Relaxed structures from a DFT study of an O vacancy near the interface of amorphous SiO2 on amorphous InGaZnO4 (model 2)

They can include metastable forms and reference structures, such as a clean host or a free molecule. Learned potentials proposed many of the starting structures, and made any amorphous part.

A periodic cell (Ga20In20O149Si35Zn20), relaxed in HSE06:
244
Lattice="11 0 0 0 11 0 0 0 26.7144" pbc="T T T"
In 8.354 5.708 0.042
O 6.967 1.412 0.111
In 0.025 9.052 0.071
O 3.551 9.069 0.122
Zn 9.014 1.151 0.198
O 7.24 3.91 0.512
Zn 10.71 3.514 0.622
O 6.745 6.894 0.75
Zn 5.894 0.117 0.934
O 6.849 9.461 0.908
O 9.767 10.565 0.987
Ga 2.571 10.541 1.093
Zn 2.705 7.58 1.228
O 9.812 7.864 1.337
O 9.492 2.395 1.739
Zn 2.343 2.616 1.736
O 4.016 6.287 1.728
O 4.253 0.033 1.796
O 1.488 9.196 1.802
O 0.975 4.098 2.026
O 1.657 0.884 2.123
O 9.058 5.354 2.051
Zn 10.758 6.537 2.315
In 8.549 9.236 2.263
Zn 10.596 0.781 2.393
In 7.92 3.473 2.579
In 5.769 6.713 2.617
O 1.536 6.852 2.925
O 3.519 3.377 2.989
In 2.904 5.306 3.233
O 6.603 2.056 3.322
O 7.502 7.693 3.482
Ga 4.574 10.297 3.486
Ga 1.665 8.607 3.629
O 8.958 10.798 3.563
O 6.785 5.118 3.654
O 3.563 8.785 3.718
Ga 8.524 6.021 3.804
O 6.372 10.228 3.784
In 0.122 3.688 3.863
Zn 4.822 2.437 4.036
Zn 1.933 0.834 4.217
O 0.201 1.696 4.189
Ga 7.387 0.715 4.33
O 9.174 4.096 4.372
O 4.473 6.315 4.441
O 10.114 6.72 4.392
O 3.859 0.663 4.493
O 0.947 10.036 4.592
Zn 10.139 0.223 5.111
O 1.588 4.69 5.092
Zn 6.908 8.752 5.17
Ga 5.767 5.205 5.339
O 1.812 7.814 5.526
Ga 3.733 7.767 5.48
O 8.613 1.427 5.552
O 4.595 3.717 5.596
O 5.021 9.077 5.988
In 0.225 6.447 6.146
O 6.658 6.79 6.136
O 6.109 1.075 6.22
Ga 2.802 3.675 6.152
O 2.393 1.865 6.307
In 9.001 3.303 6.384
O 7.063 4.288 6.431
Ga 1.09 9.514 6.449
O 8.139 9.659 6.392
In 4.282 0.132 6.529
O 0.02 0.037 6.858
Zn 7.821 0.463 7.149
O 9.549 5.357 7.106
O 3.981 6.751 7.066
Zn 6.116 2.765 7.262
Ga 7.752 5.885 7.336
O 2.684 9.923 7.271
Ga 0.896 1.541 7.394
O 10.848 3.046 7.367
O 10.888 8.337 7.409
Zn 5.589 7.821 7.505
O 2.849 4.159 7.912
Ga 9.064 9.05 7.874
O 8.04 2.221 8.101
O 1.066 6.107 8.177
Ga 2.977 5.996 8.379
O 8.208 7.456 8.4
O 4.381 0.634 8.617
Zn 10.933 4.548 8.606
Zn 3.305 2.527 8.894
O 5.415 3.079 9.026
O 1.609 1.49 9.087
O 7.17 5.283 9.062
O 5.434 8.813 9.075
Ga 0.632 7.819 9.21
In 3.514 9.716 9.174
O 2.556 7.742 9.57
Ga 8.601 2.648 9.785
O 4.183 5.791 9.829
Ga 8.691 6.182 9.814
Zn 9.698 10.451 9.76
Ga 5.651 4.663 9.932
O 9.47 4.341 10.11
O 0.461 9.542 10.054
O 9.893 1.391 10.179
O 10.322 7.023 10.239
In 5.272 1.346 10.412
Ga 0.611 1.935 10.537
In 6.797 8.786 10.574
O 3.696 2.634 10.86
O 1.001 3.735 10.912
O 7.344 2.133 11.082
O 3.425 10.526 11.073
O 7.86 7.026 11.246
Ga 3.647 7.059 11.16
O 8.614 9.671 11.428
O 6.029 10.645 11.367
Ga 2.701 3.855 11.693
In 1.504 10.082 11.737
O 5.908 4.714 11.768
Zn 10.554 4.654 11.908
O 5.284 7.85 11.909
O 0.879 1.071 12.123
O 2.958 5.637 12.246
In 9.632 7.931 12.219
O 2.682 8.225 12.325
In 7.669 0.393 12.364
Zn 6.89 3.337 12.681
In 6.698 6.327 12.849
O 10.73 6.285 12.844
In 4.303 9.656 12.803
Zn 1.419 7.007 13.192
O 0.255 9.044 13.292
O 6.211 1.76 13.491
O 2.593 3.385 13.467
O 10.315 3.419 13.625
O 8.045 4.673 13.59
O 8.143 7.565 13.842
O 2.389 10.465 13.801
O 8.934 0.611 13.866
In 0.941 2.081 13.9
O 5.502 10.427 14.244
In 3.442 5.058 14.274
O 5.253 6.19 14.432
Si 1.091 9.823 14.481
Si 9.163 4.04 14.609
Si 5.603 0.945 14.761
O 0.134 0.031 15.015
O 2.146 6.468 15.087
O 4.168 1.557 15.222
Si 9.497 10.919 15.171
Si 8.145 8.061 15.379
O 8.983 9.422 15.401
O 8.307 2.968 15.471
O 3.998 8.204 15.615
O 1.636 2.425 15.742
Si 5.275 7.217 15.722
O 1.403 8.87 15.738
O 9.858 4.963 15.769
O 6.577 8.125 15.807
Si 2.494 7.736 16.049
O 6.581 1.094 16.058
Si 3.163 2.399 16.136
O 3.854 3.981 16.169
O 9.161 0.725 16.519
Si 7.962 1.795 16.516
O 8.801 7.147 16.515
O 5.075 6.209 16.971
Si 9.396 5.779 17.093
Si 4.649 4.725 17.432
O 2.527 7.491 17.627
O 3.185 1.936 17.67
O 5.93 3.877 17.823
O 8.276 4.985 17.939
O 7.933 2.351 18.03
O 10.555 6.161 18.154
O 0.772 0.773 18.415
Si 7.389 3.779 18.521
O 3.663 4.803 18.677
Si 2.043 1.757 18.79
Si 2.573 7.902 19.188
O 1.428 3.17 19.269
O 9.894 9.768 19.255
O 2.991 9.438 19.435
Si 10.88 0.042 19.566
Si 10.859 6.534 19.709
O 1.133 7.514 19.778
O 2.92 1.059 19.963
O 3.651 7.035 19.998
O 7.327 3.83 20.124
Si 3.806 5.449 20.162
O 9.95 1.126 20.35
O 9.699 7.42 20.43
O 0.133 5.132 20.49
Si 2.581 10.584 20.513
Si 9.313 8.985 20.597
O 0.985 10.499 20.63
Si 1.272 3.985 20.658
O 5.26 5.26 20.759
O 2.656 4.745 21.038
O 7.725 9.05 20.958
Si 6.492 4.441 21.368
Si 9.421 0.584 21.79
O 0.998 2.869 21.79
O 9.845 9.973 21.827
O 7.803 0.533 21.896
O 3.23 10.443 21.954
O 5.864 3.247 22.247
O 7.381 5.454 22.218
Si 7.28 10.008 22.221
O 5.691 9.878 22.309
O 10.06 1.512 22.938
Si 4.431 10.597 22.998
Si 0.474 2.27 23.185
O 4.872 1.101 23.359
O 9.641 4.997 23.399
O 8.825 7.398 23.359
Si 8.274 5.873 23.494
Si 5.303 2.624 23.603
O 7.878 9.723 23.71
O 1.398 1.229 24.03
O 3.954 3.36 24.172
O 0.476 3.486 24.23
O 0.959 6.006 24.292
Si 8.896 8.649 24.384
O 3.935 9.9 24.353
Si 10.79 4.903 24.502
O 6.455 2.806 24.736
O 3.245 7.351 24.793
O 7.54 5.619 24.878
O 10.328 9.148 24.852
Si 2.084 6.385 25.39
Si 4.033 8.656 25.363
O 5.612 8.315 25.469
Si 1.221 1.287 25.655
Si 3.474 3.53 25.703
O 8.188 8.15 25.786
O 2.793 4.976 25.907
O 10.225 4.916 26.04
O 10.8 1.839 26.19
O 2.382 2.392 26.246
O 1.561 10.83 26.256
Si 6.362 2.874 26.355
O 1.343 7.161 26.592
Si 6.776 8.233 26.553
O 4.765 3.166 26.652

A periodic cell (Ga40In40O299Si70Zn40, charge +2), relaxed in HSE06:
489
Lattice="11 11 0 -11 11 0 0 0 26.7144" pbc="T T T"
In -2.684 5.705 0.007
O 1.333 17.977 0.05
O -7.448 9.132 0.11
In -0.011 9.066 0.08
O 3.53 9.093 0.13
O 6.97 12.402 0.095
In -2.675 16.741 0.086
In -0.001 20.159 0.053
Zn 8.997 12.186 0.183
O -4.052 12.455 0.193
Zn -2.04 12.169 0.254
O -3.789 3.907 0.491
Zn -0.306 3.543 0.611
Zn -0.323 14.453 0.579
O -3.763 14.95 0.58
O -4.305 6.879 0.736
O 6.747 6.936 0.777
O -4.179 9.455 0.896
O 6.84 9.487 0.907
Zn -5.122 11.111 0.944
Zn 5.867 11.13 0.924
O -1.271 10.591 1.002
O 9.751 10.605 0.988
Ga -8.444 10.577 1.115
Ga 2.533 10.561 1.083
Zn 2.699 7.599 1.227
Zn 2.781 18.686 1.215
O -1.132 18.875 1.28
O -1.208 7.91 1.375
O -1.52 2.415 1.737
Zn 2.325 2.622 1.728
O 4.026 6.316 1.736
Zn 2.328 13.644 1.682
Zn 0.018 17.342 1.654
O 1.468 9.218 1.816
O -6.763 11.053 1.813
O 4.213 11.078 1.774
O -1.503 13.466 1.824
O 3.951 17.324 1.756
O 1.508 20.166 1.787
O 0.933 15.195 1.935
O 0.967 4.108 2.014
O -1.966 5.37 2.027
O 1.608 11.925 2.106
In 8.568 9.223 2.214
O -9.355 11.888 2.152
O -1.891 16.471 2.156
Zn -0.256 6.557 2.299
In -2.49 9.278 2.28
Zn -0.415 0.814 2.392
Zn -0.461 11.775 2.443
In -3.101 3.492 2.551
In -5.252 6.694 2.607
In 5.784 6.718 2.638
In -3.067 14.575 2.661
O 1.525 6.859 2.926
O -7.512 14.377 3.001
O 3.404 14.414 3.016
O 1.287 17.786 3.085
In 2.904 5.321 3.215
O 6.564 13.078 3.281
In 2.837 16.367 3.256
O -4.35 13.142 3.441
O -3.525 7.684 3.455
O 7.522 7.753 3.494
Ga -6.438 10.286 3.488
Ga 4.521 10.324 3.455
O 8.94 10.776 3.547
O -4.234 5.11 3.639
Ga 1.64 8.614 3.628
O -2.066 10.867 3.553
Ga 1.605 19.566 3.625
O -7.476 8.775 3.708
O 3.536 8.804 3.73
O 6.321 10.267 3.739
O -4.156 16.181 3.698
In 0.102 3.691 3.836
Ga -2.488 6.026 3.785
O -4.631 10.264 3.752
In 0.119 14.661 3.763
Ga -2.399 17.16 3.929
Zn -6.182 13.45 4.019
Zn 4.773 13.455 3.985
O 0.176 1.699 4.181
Ga 7.38 11.731 4.244
Zn 1.897 11.832 4.18
O 0.183 12.709 4.235
Zn -9.063 11.865 4.269
O -1.845 4.091 4.352
O 4.48 6.32 4.442
O -0.898 6.712 4.388
Ga -3.629 11.744 4.437
O 4.456 17.3 4.43
O -7.115 11.657 4.519
O 3.817 11.687 4.467
O -1.678 15.326 4.488
O 0.918 10.041 4.604
O 0.935 21.019 4.588
O 1.557 4.704 5.089
Zn -4.09 8.748 5.102
Zn 6.805 8.829 5.097
Zn 10.145 11.216 5.089
O 1.537 15.672 5.139
Zn -0.905 11.14 5.152
Ga -5.228 16.184 5.347
Ga 5.755 16.171 5.325
O -1.377 18.118 5.282
Ga -7.269 7.758 5.465
O 1.79 7.817 5.534
Ga 3.721 7.767 5.479
O 8.59 12.403 5.505
O 1.817 18.781 5.537
O -2.335 12.427 5.639
O -6.418 14.717 5.58
O 4.57 14.701 5.568
O -5.939 9.039 5.948
O 5.017 9.072 5.983
Ga 2.791 3.674 6.126
In 0.257 6.377 6.102
O -4.347 6.73 6.126
O -2.664 9.604 6.105
O 6.656 6.733 6.182
O -4.783 11.98 6.246
O 6.085 12.042 6.202
O -8.674 12.878 6.229
Ga 2.797 14.638 6.168
In 0.378 17.271 6.198
In -2 3.265 6.354
O -3.943 4.222 6.413
O 8.139 9.621 6.373
O 2.437 12.821 6.365
In -1.891 14.283 6.447
O -3.914 15.215 6.396
Ga 1.125 20.518 6.438
Ga 1.091 9.501 6.454
In -6.638 11.077 6.518
In 4.231 11.163 6.516
O 0.008 0.015 6.854
O 0.007 10.997 6.915
Ga -1.824 19.218 6.859
O 3.966 17.73 7.047
O -1.447 5.322 7.072
O 3.958 6.759 7.065
Zn 7.793 11.419 7.056
O -8.274 9.911 7.241
Ga -3.251 5.809 7.312
O 2.684 9.908 7.273
Zn -3.087 11.414 7.287
Zn -4.784 13.697 7.292
Zn 6.12 13.711 7.264
O -1.433 16.239 7.31
Ga 0.882 1.531 7.374
O -0.183 3.022 7.375
O -0.131 8.335 7.433
Ga 0.926 12.48 7.441
O -0.043 14.024 7.429
Ga -3.272 16.74 7.36
O -0.031 19.331 7.42
Zn -5.413 7.759 7.482
Zn 5.598 7.788 7.492
Ga -1.951 8.844 7.582
O 2.841 4.147 7.888
O 2.869 15.152 7.913
O 8.029 13.115 8.094
O 1.06 6.101 8.154
O -2.91 13.288 8.152
O 1.086 17.08 8.235
O -2.789 7.399 8.342
O -2.691 18.419 8.274
Ga 2.969 5.979 8.371
Ga 2.996 16.987 8.39
Zn -0.083 4.544 8.59
O -6.575 11.632 8.582
O 4.405 11.62 8.617
Zn -0.013 15.481 8.736
O -2.628 10.122 8.785
Zn -7.651 13.524 8.854
Zn 3.316 13.519 8.89
O -3.812 5.244 9.043
O -5.561 8.765 9.037
O -9.347 12.483 9.042
O -5.563 14.076 9.016
O 5.426 14.072 9.019
O 5.451 8.797 9.051
O 1.664 12.422 9.125
O -3.863 16.339 9.098
Ga 0.634 7.795 9.22
In -7.438 9.709 9.154
In 3.533 9.711 9.173
Ga 0.648 18.826 9.22
O 2.547 7.74 9.571
O 2.566 18.765 9.562
Ga -2.418 2.632 9.768
O 4.156 5.769 9.834
Ga -2.313 6.158 9.814
Ga -2.394 13.687 9.85
O 4.188 16.786 9.825
Ga -2.271 17.201 9.78
Ga -5.362 15.654 9.945
Ga 5.656 15.662 9.918
Zn -1.198 10.566 10.043
O 0.517 20.573 10.042
O -1.041 1.442 10.082
O -1.537 4.319 10.099
O 0.447 9.531 10.052
O -0.688 7.009 10.218
O -1.041 12.494 10.207
O -1.548 15.386 10.198
In -3.972 8.956 10.3
Zn 9.925 10.561 10.253
O -0.678 18.09 10.251
In -5.706 12.345 10.409
In 5.276 12.36 10.406
Ga 0.687 1.981 10.49
In 6.743 8.753 10.596
Ga 0.69 12.959 10.557
O -7.299 13.628 10.828
O 1.031 3.766 10.882
O 3.7 13.648 10.857
O 1.022 14.779 10.864
O -7.502 10.548 11.047
O 3.425 10.495 11.08
O -3.649 13.127 11.118
O 7.356 13.102 11.087
Ga 3.628 7.046 11.166
O -3.144 7.117 11.166
O -3.134 18.046 11.217
Ga 3.683 18.075 11.155
O 8.598 9.688 11.332
O -4.909 10.629 11.302
O 6.007 10.628 11.33
O -2.298 9.714 11.533
Ga 2.734 3.865 11.676
In -9.398 10.09 11.743
In 1.509 10.063 11.742
Ga 2.718 14.89 11.684
O 5.947 15.734 11.737
O -5.092 15.71 11.774
Zn -0.442 4.633 11.912
O 5.269 7.84 11.921
O -5.713 7.855 11.871
Zn -0.458 15.633 11.953
O 0.858 1.06 12.062
O 0.918 12.067 12.132
In -1.371 7.919 12.241
O 2.985 16.659 12.246
In -1.355 18.909 12.23
O 2.966 5.632 12.26
O 2.67 8.208 12.329
O 2.696 19.247 12.312
In -3.385 11.37 12.461
In 7.514 11.373 12.467
In -6.596 9.623 12.745
Zn -4.088 14.343 12.693
Zn 6.945 14.38 12.665
O -0.26 6.278 12.826
In -4.326 6.406 12.769
In 4.27 9.632 12.843
In -4.288 17.316 12.845
O -0.236 17.284 12.847
Zn 1.422 6.987 13.219
Zn 1.46 17.995 13.185
O 0.246 20.076 13.24
O 0.271 9.04 13.291
O 2.628 3.355 13.437
O 2.575 14.404 13.449
O -2.89 4.702 13.529
O -4.812 12.79 13.508
O 6.167 12.844 13.493
O -0.646 3.406 13.606
O -0.684 14.416 13.633
O -2.939 15.683 13.602
O -2.862 7.562 13.818
O 2.412 10.441 13.819
O -8.616 10.498 13.778
O 8.929 11.519 13.817
O -2.854 18.596 13.815
In 0.977 2.052 13.87
O -2.041 11.673 13.878
In 0.943 13.081 13.911
O -5.419 10.439 14.186
O 5.58 10.486 14.159
In 3.453 5.028 14.282
In 3.465 16.05 14.28
O -5.725 6.186 14.404
O 5.262 6.179 14.416
Si 1.087 20.833 14.448
Si 1.099 9.81 14.49
Si -1.806 4.05 14.574
Si -1.831 15.036 14.629
Si -5.391 11.945 14.772
Si 5.587 11.992 14.758
O -10.873 11.035 14.996
O 0.148 11.027 15.013
O 2.158 6.445 15.089
O 2.172 17.466 15.08
Si -1.492 10.938 15.169
Si 9.494 10.894 15.161
O -6.838 12.502 15.246
O 4.131 12.519 15.23
O -2.035 9.445 15.344
O -2.685 2.962 15.396
Si -2.846 8.066 15.354
O 9.012 9.392 15.43
Si -2.858 19.052 15.373
O -2.697 13.973 15.49
O -6.981 8.21 15.58
O 3.996 8.2 15.579
O 1.65 2.432 15.712
Si -5.713 7.209 15.698
Si 5.275 7.21 15.702
O 1.398 8.846 15.739
O 1.628 13.436 15.748
O 1.409 19.863 15.685
O -1.132 4.953 15.759
O -4.407 8.11 15.801
O 6.565 8.14 15.764
O -1.12 15.95 15.782
Si 2.502 7.721 16.047
O 6.571 12.138 16.043
Si 2.515 18.749 16.028
O -4.406 12.083 16.06
Si -7.833 13.385 16.138
O 3.884 3.958 16.162
Si 3.151 13.393 16.153
O 3.863 14.961 16.159
O -2.139 7.173 16.472
O -1.825 11.726 16.527
O 9.143 11.729 16.482
Si -3.031 12.79 16.534
Si 7.968 12.825 16.482
O -2.256 18.094 16.495
O -5.935 6.2 16.941
O 5.074 6.207 16.952
Si -1.597 5.79 17.073
Si -1.596 16.767 17.103
Si 4.666 4.721 17.43
Si 4.642 15.724 17.425
O 2.554 7.483 17.622
O 2.545 18.543 17.61
O -7.833 12.945 17.673
O 3.175 12.94 17.686
O -5.042 14.894 17.825
O 5.916 14.875 17.833
O -2.761 5.03 17.893
O -3.072 13.332 18.05
O 7.963 13.398 17.985
O -2.676 15.954 17.98
O -0.437 17.206 18.138
O -0.453 6.151 18.155
O 0.752 0.79 18.406
O 0.766 11.778 18.423
Si -3.608 3.807 18.5
Si -3.596 14.766 18.547
O 3.676 4.795 18.672
O 3.637 15.82 18.654
Si -8.982 12.777 18.786
Si 2.036 12.756 18.811
Si 2.582 7.892 19.187
Si 2.585 18.933 19.178
O -1.121 20.786 19.249
O 1.398 3.19 19.258
O -1.124 9.779 19.259
O 1.422 14.167 19.296
O 2.991 9.43 19.432
O -7.994 9.465 19.445
Si -0.128 11.044 19.572
Si 10.867 11.057 19.563
Si -0.148 6.537 19.706
Si -0.132 17.564 19.697
O 1.137 7.504 19.762
O 1.143 18.542 19.761
O 3.661 7.025 19.996
O -8.105 12.093 19.963
O 2.912 12.051 19.978
O 3.659 18.052 19.979
O -3.652 3.844 20.104
O -3.678 14.815 20.149
Si 3.801 16.464 20.14
Si 3.804 5.437 20.162
O -1.06 1.141 20.351
O -1.3 7.431 20.429
O -1.049 12.134 20.36
O -1.292 18.439 20.428
O 0.114 5.141 20.501
Si -8.428 10.614 20.51
Si 2.572 10.569 20.515
O 0.137 16.16 20.477
Si -1.697 8.992 20.601
O -10.023 10.508 20.619
O 0.977 10.485 20.629
Si -1.691 19.999 20.591
Si 1.252 3.994 20.654
Si 1.269 15.012 20.665
O 5.262 16.256 20.715
O -5.756 16.225 20.785
O 2.641 4.746 21.028
O -3.285 9.049 20.964
O 7.721 9.054 20.956
O 2.659 15.767 21.033
Si 6.493 15.45 21.338
Si -4.518 15.418 21.394
O 0.986 2.876 21.789
O -1.17 9.982 21.835
O 9.837 9.986 21.824
Si -1.594 11.592 21.793
Si 9.409 11.595 21.788
O 0.979 13.929 21.829
O -3.212 11.535 21.902
O 7.789 11.54 21.892
O 3.222 10.416 21.956
O -7.78 10.51 21.955
O -3.628 5.472 22.191
Si -3.735 10.009 22.22
Si 7.275 10.011 22.216
O 5.864 14.262 22.227
O -5.327 9.891 22.3
O 5.689 9.851 22.318
O -5.121 14.22 22.288
O -3.643 16.44 22.253
O -0.951 1.517 22.944
O -0.971 12.537 22.939
Si -6.579 10.61 22.998
Si 4.428 10.584 22.988
Si 0.462 2.28 23.182
Si 0.437 13.295 23.196
O 4.882 12.092 23.316
O -1.378 4.991 23.39
O -2.178 7.396 23.361
O -6.112 12.086 23.445
O -1.384 16.008 23.445
O -2.205 18.401 23.369
Si -2.742 5.874 23.474
Si -2.757 16.88 23.523
Si 5.305 13.613 23.569
O -3.154 9.714 23.716
O 7.881 9.743 23.709
Si -5.685 13.619 23.651
O -9.612 12.242 24.037
O 1.356 12.236 24.029
O 0.466 3.494 24.233
O 3.943 14.319 24.156
O -7.037 14.364 24.204
O 0.934 6.021 24.3
O -7.112 9.861 24.314
O 0.428 14.483 24.284
Si -2.128 8.646 24.385
O 3.93 9.922 24.364
O 0.939 17.003 24.376
Si -2.116 19.659 24.38
Si -0.229 4.91 24.492
Si -0.242 15.909 24.544
O 6.447 13.797 24.715
O -3.494 5.613 24.849
O 3.214 7.371 24.807
O -4.545 13.826 24.799
O -0.667 20.135 24.838
O -0.706 9.162 24.867
O -3.476 16.638 24.919
O 3.18 18.342 24.907
Si 2.055 6.399 25.4
Si -6.986 8.662 25.358
Si 4.009 8.674 25.368
O -5.414 8.308 25.46
O 5.586 8.316 25.482
Si 2.075 17.309 25.48
Si 1.174 12.264 25.648
Si 1.21 1.312 25.656
Si 3.468 3.553 25.724
Si 3.471 14.463 25.686
O -2.833 8.124 25.788
O 8.174 8.186 25.791
O 2.769 4.99 25.918
O 2.811 15.909 25.925
O -0.804 4.927 26.031
O -0.798 15.945 26.101
O -0.209 1.857 26.199
O -0.246 12.812 26.201
O 2.353 13.354 26.244
O 2.381 2.397 26.263
O -9.471 10.848 26.276
O 1.508 10.809 26.25
Si 6.355 13.854 26.331
Si -4.651 13.916 26.415
Si -4.249 8.224 26.545
O 1.318 7.168 26.613
Si 6.759 8.261 26.551
O 4.751 14.095 26.645
O -6.248 14.215 26.698
